Relaxed structures from a DFT study of anatase TiO2 with 1 Pb for Ti and 2 F for O in 8 formula units; lowest arrangement found, stress-free

They can include metastable forms, forms that only their symmetry keeps from distorting, and reference structures, such as a clean host or a free molecule. Many lattices were held, and may come from another functional. Learned potentials proposed many of the starting structures, and made any amorphous part.

A crystal, started in the anatase structure (PbTi7O14F2), relaxed in PBEsol with the lattice free:
{"group": "P-42m", "cell": {"a": 5.359, "c": 10.548}, "sites": [["F", "2h", 0.5, 0.5, 0.292], ["O", "2g", 0, 0, 0.2381], ["O", "4m", 0, 0.5, 0.3115], ["O", "4n", 0.2452, 0.2452, 0.4637], ["O", "4n", 0.3005, 0.3005, 0.0965], ["Pb", "1a", 0, 0, 0], ["Ti", "1d", 0.5, 0.5, 0], ["Ti", "2f", 0, 0.5, 0.5], ["Ti", "4n", 0.2396, 0.2396, 0.2768]]}

A crystal, started in the anatase structure (PbTi7O14F2), relaxed in r2SCAN+rVV10 with the lattice free:
{"group": "P-42m", "cell": {"a": 5.357, "c": 10.56}, "sites": [["F", "2h", 0.5, 0.5, 0.2931], ["O", "2g", 0, 0, 0.2386], ["O", "4m", 0, 0.5, 0.3115], ["O", "4n", 0.245, 0.245, 0.4638], ["O", "4n", 0.3009, 0.3009, 0.0968], ["Pb", "1a", 0, 0, 0], ["Ti", "1d", 0.5, 0.5, 0], ["Ti", "2f", 0, 0.5, 0.5], ["Ti", "4n", 0.2396, 0.2396, 0.2769]]}

A crystal, started in the anatase structure (PbTi7O14F2), relaxed in LDA with the lattice free:
{"group": "P-42m", "cell": {"a": 5.313, "c": 10.464}, "sites": [["F", "2h", 0.5, 0.5, 0.2919], ["O", "2g", 0, 0, 0.2375], ["O", "4m", 0, 0.5, 0.3113], ["O", "4n", 0.2454, 0.2454, 0.464], ["O", "4n", 0.3001, 0.3001, 0.0965], ["Pb", "1a", 0, 0, 0], ["Ti", "1d", 0.5, 0.5, 0], ["Ti", "2f", 0, 0.5, 0.5], ["Ti", "4n", 0.2399, 0.2399, 0.2768]]}
